Relaxed structures: Fm-3m Pd(111) on Im-3m Ta(100)

5 cells of Pd(111) on 3 of Ta(100), with [1-21] along [01-1]; the film is strained by +1.4% and −2.4% in the plane and +0.7% along its normal. The learned potential PET-MAD placed the film on the substrate, for up to three pairs of terminations. DFT then relaxed up to 6 Å on each side of the interface, with the rest of the substrate held and the rest of the film rigid, and the same atoms of each slab alone.

The interface (Pd30Ta21), relaxed in r2SCAN+rVV10:
51
Lattice="3.294 3.294 0 -6.588 3.294 0 0 0 38.4" pbc="T T F"
Ta -3.3 3.293 7.6
Ta -0.006 3.293 7.6
Ta 3.288 3.293 7.6
Ta -1.651 1.644 9.04
Ta 1.643 1.644 9.04
Ta -1.651 4.938 9.04
Ta -3.296 3.292 10.706
Ta -0.002 3.292 10.706
Ta 3.292 3.292 10.706
Ta -1.647 1.647 12.384
Ta 1.647 1.647 12.384
Ta -1.647 4.941 12.384
Ta -0.002 0.006 14.042
Ta -3.295 3.302 14.04
Ta 0 3.299 14.039
Ta -1.639 1.65 15.673
Ta 1.642 1.658 15.696
Ta -1.661 4.957 15.669
Ta -3.312 3.312 17.299
Ta 0.005 3.306 17.306
Ta -0.003 0.014 17.4
Pd -1.849 1.874 18.875
Pd -1.467 4.769 18.869
Pd 0.688 2.62 19.578
Pd -4.026 4.035 19.552
Pd -0.021 0.03 19.858
Pd -3.596 2.283 21.532
Pd -1.007 2.977 21.6
Pd -2.874 4.935 21.839
Pd 1.638 3.701 21.878
Pd -5.511 4.36 21.958
Pd -2.444 3.396 23.988
Pd 0.151 4.093 24.011
Pd -0.469 1.492 24.076
Pd -5.03 2.765 24.053
Pd -4.371 5.444 24.102
Pd -1.927 1.928 26.295
Pd 0.709 2.586 26.295
Pd -3.903 3.904 26.295
Pd -1.268 4.563 26.295
Pd -3.244 6.539 26.295
Pd -3.423 2.411 28.526
Pd -0.787 3.07 28.526
Pd 1.848 3.728 28.526
Pd -5.399 4.387 28.526
Pd -2.764 5.046 28.526
Pd -0.304 1.573 30.793
Pd -4.916 2.891 30.793
Pd -2.28 3.55 30.793
Pd 0.355 4.209 30.793
Pd -4.257 5.526 30.793

The strained slab of Fm-3m Pd(111) alone (Pd30), relaxed in r2SCAN+rVV10:
30
Lattice="3.294 3.294 0 -6.588 3.294 0 0 0 25.6" pbc="T T F"
Pd -2.154 1.871 7.197
Pd 0.481 2.53 7.196
Pd 3.116 3.188 7.196
Pd -4.131 3.847 7.196
Pd -1.495 4.506 7.197
Pd 0.989 1.034 9.45
Pd -2.964 4.987 9.45
Pd -3.622 2.352 9.45
Pd -0.987 3.011 9.45
Pd 1.648 3.67 9.45
Pd -0.49 1.506 11.686
Pd 2.145 2.165 11.685
Pd -5.102 2.824 11.685
Pd -2.466 3.483 11.686
Pd 0.169 4.142 11.686
Pd 0 0.016 13.923
Pd -1.977 1.992 13.923
Pd 0.658 2.651 13.923
Pd -3.953 3.969 13.923
Pd -1.318 4.627 13.923
Pd 1.139 1.158 16.154
Pd -3.473 2.475 16.154
Pd -0.838 3.134 16.154
Pd 1.798 3.793 16.154
Pd -2.814 5.111 16.154
Pd -0.354 1.638 18.421
Pd 2.281 2.297 18.421
Pd -4.966 2.956 18.421
Pd -2.331 3.615 18.421
Pd 0.304 4.273 18.421
